Relaxed structures from a DFT study of P on O's site in SiO2 (P3221)

They can include metastable forms, forms that only their symmetry keeps from distorting, and reference structures, such as a clean host or a free molecule. Many lattices were held, and may come from another functional. Learned potentials proposed many of the starting structures, and made any amorphous part.

A supercell with the defect (95 O, 1 P and 48 Si atoms, charge +1), relaxed in HSE06:
144
Lattice="-12.2981 4.2602 0 -2.4596 -12.7805 0 7.3788 4.2602 10.8321" pbc="T T T"
Si -8.563 -6.249 0.017
Si -6.048 -1.917 0.041
Si -6.228 -10.599 0.075
Si -3.577 -6.193 0.06
O -12.114 2.614 0.448
O -9.604 -1.76 0.548
O -7.096 -6.025 0.637
O -4.764 -10.377 0.701
O -12.029 -6.057 0.662
O -7.146 2.514 0.711
O -2.166 -5.916 0.796
O -4.626 -1.718 0.762
O -9.629 1.792 0.926
O -2.229 -11.039 1.087
O -12.017 -2.518 1.137
O -7.121 -2.424 1.137
O -9.546 -6.753 1.189
O -4.627 -6.714 1.164
O -2.17 -2.65 1.241
O -4.776 1.594 1.212
Si -11.073 2.085 1.542
Si -8.619 -2.313 1.696
Si -3.658 -10.809 1.789
Si -11.013 -6.55 1.805
Si -6.091 -6.516 1.798
Si -1.115 -6.492 1.879
Si -3.614 -2.295 1.881
Si -6.189 1.994 1.891
O -11.645 0.677 2.087
O -9.103 -3.72 2.307
O -11.503 -7.953 2.427
O -6.574 -7.914 2.428
O -1.658 -7.864 2.503
O -4.204 -3.645 2.516
O -1.623 0.586 2.484
O -6.922 0.769 2.688
O 1.318 -1.163 2.793
O -3.553 -9.649 2.902
O -8.619 -1.249 2.933
O -10.967 -5.445 2.98
O -6.065 -5.415 2.978
O -3.478 -1.183 3.039
O -5.985 3.13 2.997
O -0.863 -5.426 3.093
Si -0.024 -4.098 3.439
Si -9.971 -4.316 3.535
Si -10.014 4.161 3.515
Si -2.61 -8.555 3.604
Si -7.48 -8.522 3.61
Si -2.561 -0.011 3.646
Si -5.123 -4.306 3.66
Si -7.724 -0.174 3.689
O -10.852 -3.127 4.197
O -0.974 -3.064 4.233
O -8.42 -7.401 4.269
O -3.544 -7.448 4.298
O 1.387 0.991 4.266
O -3.502 1.138 4.259
O -6.062 -3.193 4.356
O -8.978 0.684 4.546
O -9.084 3.353 4.572
O -1.671 -9.253 4.711
O -9.01 -4.901 4.684
O -4.163 -4.947 4.779
O -6.785 -0.756 4.841
O -1.616 -0.59 4.821
O -4.072 3.643 4.758
P 1.591 -4.202 5.029
Si 1.586 -6.382 5.439
Si -8.497 -6.253 5.392
Si -3.631 -6.314 5.436
Si -1.113 -1.979 5.439
Si 1.315 2.165 5.374
Si -3.568 2.264 5.413
Si -6.067 -2.062 5.498
Si -8.651 2.14 5.492
O -7.098 2.179 5.845
O -4.575 -1.696 5.978
O 2.785 2.423 5.969
O -7.058 -5.97 6.052
O -2.177 -6.036 6.065
O -2.13 2.501 6.089
O -9.301 -2.278 6.154
O 0.285 -1.716 6.2
O 0.339 -6.549 6.431
O -2.158 -2.562 6.51
O -4.611 1.766 6.541
O -4.631 -6.809 6.597
O 0.329 1.697 6.556
O -7.053 6.046 6.551
O -6.867 -2.547 6.817
O 2.799 -2.283 6.825
Si -6.09 1.954 7.123
Si -6.083 -6.51 7.222
Si -1.099 -6.463 7.173
Si -3.6 -2.249 7.151
Si -1.099 2.01 7.229
Si 3.781 2.033 7.172
Si -8.342 -2.388 7.442
Si 1.276 -2.163 7.392
O -1.485 -7.88 7.836
O -4.177 -3.615 7.763
O -6.554 0.622 7.882
O -1.637 0.663 7.918
O 3.283 0.685 7.899
O -4.21 4.914 7.851
O 0.862 -3.556 8.076
O -6.143 3.193 8.157
O 3.811 3.265 8.207
O 3.475 -7.934 8.261
O -1.042 -5.342 8.323
O -3.49 -1.15 8.318
O -0.942 3.166 8.343
O -5.981 -5.403 8.386
O 3.846 -5.334 8.374
O 1.327 -1.008 8.503
Si -5.197 4.252 8.934
Si -5.055 -4.226 8.966
Si -2.606 -0.004 9.015
Si -0.013 4.314 8.978
Si 2.228 -8.514 9.104
Si -0.174 -4.243 9.11
Si -7.495 0.041 9.055
Si 2.356 0.087 9.08
O -0.953 5.492 9.546
O -5.993 -3.107 9.64
O -3.613 1.091 9.628
O -6.141 5.357 9.637
O 1.253 -7.353 9.65
O -1.155 -3.111 9.689
O 3.931 -3.051 9.731
O 1.45 1.253 9.705
O -4.051 -4.8 10.096
O -4.293 3.557 10.075
O -6.571 -0.613 10.194
O -1.708 -0.609 10.209
O 3.299 -0.558 10.219
O 0.85 3.735 10.218
O 0.62 -4.929 10.334
O 5.325 3.509 10.356
Si -1.131 6.575 10.72
Si -6.09 -2.013 10.817
Si -3.696 2.231 10.759
Si 6.073 2.18 10.829
